Relaxed structures: Si0.4375Ge0.5625/Si0.59375Ge0.40625 on Si0.5Ge0.5(110)

Each layer is strained to the substrate's lattice, and an alloy is one quasirandom cell.

Bulk Si0.4375Ge0.5625, strained in its (110) plane (18 Ge and 14 Si atoms), relaxed in r2SCAN+rVV10:
32
Lattice="7.8362 0 0 0 11.082 0 0 0 7.8479" pbc="T T T"
Si 0.013 0 0.952
Si 5.911 4.146 0.975
Si 1.928 4.199 0.974
Ge 3.933 5.513 0.951
Si 7.823 5.542 0.98
Si 1.927 9.718 0.971
Ge 5.912 9.662 0.973
Ge 3.904 11.055 0.98
Ge 3.941 1.419 2.93
Ge 7.814 1.39 2.909
Ge 1.95 2.828 2.937
Si 5.887 2.796 2.907
Ge 3.939 6.936 2.931
Si 7.814 6.909 2.91
Ge 1.92 8.315 2.904
Si 5.913 8.284 2.933
Ge 3.936 0.001 4.905
Ge 7.82 0.028 4.935
Ge 5.89 4.117 4.912
Si 1.945 4.175 4.914
Ge 3.903 5.542 4.936
Ge 0.013 5.57 4.905
Ge 5.891 9.632 4.912
Ge 1.947 9.692 4.912
Ge 3.941 1.418 6.88
Si 7.814 1.39 6.9
Ge 1.92 2.799 6.875
Si 5.914 2.771 6.904
Si 3.939 6.933 6.881
Si 7.814 6.908 6.898
Ge 1.951 8.285 6.905
Si 5.885 8.258 6.876

A superlattice of the two layers (62 Ge and 66 Si atoms), relaxed in r2SCAN:
128
Lattice="7.8362 0 0 0 11.082 0 0 0 31.2578" pbc="T T T"
Ge 3.901 0.008 0.941
Si 0.016 0.019 0.952
Si 5.907 4.121 0.979
Si 1.931 4.17 0.975
Ge 3.931 5.486 0.968
Si 7.823 5.51 1.002
Si 1.928 9.735 0.966
Ge 5.909 9.696 0.994
Ge 3.939 1.42 2.922
Ge 7.816 1.39 2.919
Ge 1.95 2.825 2.95
Si 5.887 2.792 2.918
Ge 3.94 6.936 2.927
Si 7.815 6.903 2.908
Ge 1.919 8.316 2.892
Si 5.915 8.284 2.929
Ge 7.819 0.022 4.939
Ge 5.891 4.12 4.916
Si 1.945 4.18 4.919
Ge 3.903 5.546 4.94
Ge 0.014 5.576 4.909
Ge 5.893 9.623 4.915
Ge 1.946 9.684 4.912
Ge 3.937 11.074 4.895
Ge 3.941 1.415 6.873
Si 7.814 1.389 6.902
Ge 1.92 2.8 6.877
Si 5.914 2.77 6.905
Si 3.94 6.931 6.89
Si 7.814 6.907 6.903
Ge 1.951 8.282 6.91
Si 5.885 8.255 6.883
Si 0.014 0 8.801
Si 5.91 4.143 8.824
Si 1.928 4.196 8.826
Ge 3.933 5.512 8.811
Si 7.822 5.537 8.825
Si 1.926 9.717 8.823
Ge 5.912 9.663 8.824
Ge 3.902 11.056 8.828
Si 7.813 6.906 10.749
Ge 3.942 1.418 10.782
Ge 7.814 1.384 10.76
Ge 1.949 2.826 10.789
Si 5.889 2.794 10.755
Ge 3.941 6.939 10.792
Ge 1.917 8.315 10.759
Si 5.916 8.285 10.785
Ge 0.013 5.574 12.742
Ge 7.817 0.031 12.795
Ge 5.89 4.116 12.758
Si 1.947 4.179 12.763
Ge 3.905 5.539 12.798
Ge 5.89 9.624 12.77
Ge 1.947 9.689 12.773
Ge 3.937 11.074 12.757
Ge 3.938 1.405 14.733
Si 7.816 1.415 14.745
Ge 1.935 2.807 14.723
Si 7.817 6.922 14.722
Si 5.873 8.25 14.737
Si 5.898 2.776 14.752
Si 3.938 6.898 14.771
Ge 1.964 8.278 14.766
Ge 0.024 0.007 16.683
Si 5.85 4.144 16.672
Si 1.987 4.169 16.699
Si 3.926 5.53 16.691
Ge 7.828 5.515 16.659
Si 1.96 9.679 16.705
Ge 5.875 9.654 16.681
Ge 3.894 11.077 16.718
Si 0.001 1.444 18.6
Si 3.919 1.42 18.644
Si 1.966 2.778 18.611
Si 5.871 2.759 18.581
Si 3.918 6.919 18.615
Ge 7.835 6.951 18.642
Si 1.99 8.303 18.605
Si 5.844 8.298 18.649
Ge 7.805 0.039 20.541
Ge 5.874 4.144 20.547
Si 1.963 4.163 20.521
Si 0.026 5.503 20.54
Si 3.892 5.523 20.518
Ge 1.994 9.732 20.53
Si 5.842 9.724 20.521
Si 3.948 0.046 20.556
Si 3.941 1.392 22.487
Si 7.815 1.415 22.508
Ge 1.97 2.78 22.492
Si 5.868 2.759 22.525
Ge 0.004 6.895 22.474
Ge 3.912 6.867 22.499
Ge 1.967 8.328 22.523
Ge 5.867 8.32 22.462
Ge 0.026 0.026 24.464
Ge 3.893 0.029 24.461
Si 1.99 4.144 24.478
Si 5.844 4.122 24.457
Si 3.924 5.506 24.475
Ge 7.828 5.488 24.467
Si 1.964 9.696 24.476
Ge 5.873 9.687 24.479
Si 3.917 1.421 26.414
Si 0.003 1.451 26.387
Si 1.968 2.777 26.399
Si 5.869 2.757 26.373
Ge 0.001 6.95 26.431
Si 3.917 6.914 26.378
Si 1.993 8.305 26.369
Si 5.841 8.297 26.423
Si 3.947 0.044 28.324
Ge 7.806 0.031 28.313
Ge 5.875 4.149 28.334
Si 1.961 4.164 28.305
Si 0.027 5.506 28.337
Si 3.891 5.528 28.289
Ge 1.992 9.728 28.298
Si 5.846 9.723 28.295
Ge 3.915 6.902 30.244
Ge 5.881 8.324 30.237
Si 3.944 1.401 30.254
Si 7.813 1.389 30.293
Ge 1.955 2.772 30.273
Si 5.883 2.754 30.308
Ge 0.001 6.878 30.288
Ge 1.952 8.332 30.296
